Relaxed structures: P63mc AlN(10-10) on C2/m MnPS3(001)

2 cells of AlN(10-10) on 1 of MnPS3(001), with [1-213] along [1-10]; the film is strained by +5.0% and −2.8% in the plane and −0.2% along its normal. The learned potential PET-MAD placed the film on the substrate, for up to three pairs of terminations. DFT then relaxed up to 6 Å on each side of the interface, with the rest of the substrate held and the rest of the film rigid, and the same atoms of each slab alone.

The interface (28 Al, 6 Mn, 28 N, 6 P and 18 S atoms), relaxed in r2SCAN+rVV10:
86
Lattice="3.0137 -5.2192 0 6.0274 0 0 0 0 50.4" pbc="T T F"
S 3.032 -3.523 7.322
S 6.046 -1.696 7.322
S 3.108 0 7.33
P 5.069 0 7.842
Mn 5.066 -3.475 8.94
Mn 2.052 -1.744 8.94
P 5.063 0 10.037
S 0.997 0 10.549
S 7.1 -3.523 10.556
S 4.086 -1.696 10.556
S 5.019 -3.523 13.819
S 2.006 -1.696 13.819
S 5.095 0 13.827
P 1.029 0 14.339
Mn 7.054 -3.475 15.436
Mn 4.04 -1.744 15.436
P 1.023 0 16.533
S 2.985 0 17.045
S 3.06 -3.523 17.053
S 6.074 -1.696 17.053
S 6.983 -3.529 20.315
S 3.97 -1.696 20.312
S 1.039 -0.013 20.321
P 2.995 -0.005 20.873
Mn 3.005 -3.493 21.888
Mn 6.002 -1.742 21.896
P 6.063 -5.204 23.089
S 8.033 -5.207 23.513
S 5.055 -3.491 23.538
S 2.078 -1.733 23.561
N 3.156 -0.052 26.224
N 0.145 -0.073 26.262
Al 3.128 -1.826 26.357
Al 6.159 -1.835 26.402
Al 4.662 -4.599 27.004
Al 7.675 -4.607 27.011
N 1.64 -2.658 27.05
N 4.638 -2.648 27.035
Al 1.642 -1.934 28.877
Al 4.648 -1.934 28.873
N 1.647 -0.005 28.855
N 4.654 -0.008 28.857
Al 3.15 -4.571 29.744
Al 6.164 -4.567 29.747
N 3.147 -2.618 29.756
N 6.159 -2.614 29.752
Al 3.148 -1.946 31.535
Al 6.162 -1.946 31.535
N 0.135 -0.002 31.529
N 3.149 -0.002 31.529
Al 4.655 -4.556 32.439
Al 7.669 -4.556 32.439
N 1.641 -2.612 32.445
N 4.655 -2.612 32.445
Al 1.641 -1.946 34.216
Al 4.655 -1.946 34.216
N 1.642 -0.002 34.21
N 4.655 -0.002 34.21
Al 3.148 -4.556 35.12
Al 6.162 -4.556 35.12
N 3.148 -2.612 35.126
N 6.162 -2.612 35.126
Al 3.148 -1.946 36.898
Al 6.162 -1.946 36.898
N 0.135 -0.002 36.891
N 3.149 -0.002 36.891
Al 4.655 -4.556 37.802
Al 7.669 -4.556 37.802
N 1.641 -2.612 37.808
N 4.655 -2.612 37.808
Al 1.641 -1.961 39.586
Al 4.655 -1.961 39.586
N 1.64 -0.011 39.58
N 4.654 -0.011 39.58
Al 3.147 -4.539 40.44
Al 6.161 -4.539 40.44
N 3.148 -2.617 40.477
N 6.161 -2.617 40.477
Al 3.148 -1.987 42.338
Al 6.161 -1.987 42.338
N 0.134 -0.039 42.286
N 3.148 -0.039 42.286
Al 4.654 -4.416 42.908
Al 7.668 -4.416 42.908
N 1.64 -2.664 43.091
N 4.654 -2.664 43.091

The strained slab of P63mc AlN(10-10) alone (28 Al and 28 N atoms), relaxed in r2SCAN+rVV10:
56
Lattice="3.0137 -5.2192 0 6.0274 0 0 0 0 30.24" pbc="T T F"
N 0.135 -0.049 6.68
N 3.149 -0.049 6.68
Al 3.148 -1.799 6.874
Al 6.162 -1.799 6.874
Al 4.656 -4.593 7.437
Al 7.669 -4.593 7.437
N 1.642 -2.642 7.5
N 4.655 -2.642 7.5
Al 1.642 -1.926 9.336
Al 4.656 -1.926 9.336
N 1.642 0 9.303
N 4.656 0 9.303
Al 3.149 -4.565 10.194
Al 6.163 -4.565 10.194
N 3.149 -2.612 10.208
N 6.162 -2.612 10.208
N 3.15 -5.216 11.981
N 6.163 -5.216 11.981
Al 3.149 -1.941 11.987
Al 6.163 -1.941 11.987
Al 4.656 -4.551 12.891
Al 7.67 -4.551 12.891
N 1.642 -2.607 12.897
N 4.656 -2.607 12.897
N 4.656 -5.216 14.662
N 7.67 -5.216 14.662
Al 1.642 -1.941 14.668
Al 4.656 -1.941 14.668
Al 3.149 -4.551 15.572
Al 6.163 -4.551 15.572
N 3.149 -2.607 15.578
N 6.163 -2.607 15.578
N 3.15 -5.216 17.343
N 6.163 -5.216 17.343
Al 3.149 -1.941 17.349
Al 6.163 -1.941 17.349
Al 4.656 -4.551 18.253
Al 7.67 -4.551 18.253
N 1.642 -2.607 18.259
N 4.656 -2.607 18.259
Al 1.642 -1.956 20.037
Al 4.656 -1.956 20.037
N 1.641 -0.006 20.031
N 4.655 -0.006 20.031
Al 3.148 -4.533 20.891
Al 6.162 -4.533 20.891
N 3.149 -2.611 20.928
N 6.162 -2.611 20.928
N 0.135 -0.034 22.738
N 3.149 -0.034 22.738
Al 3.149 -1.982 22.789
Al 6.162 -1.982 22.789
Al 4.655 -4.411 23.36
Al 7.669 -4.411 23.36
N 1.641 -2.659 23.542
N 4.655 -2.659 23.542
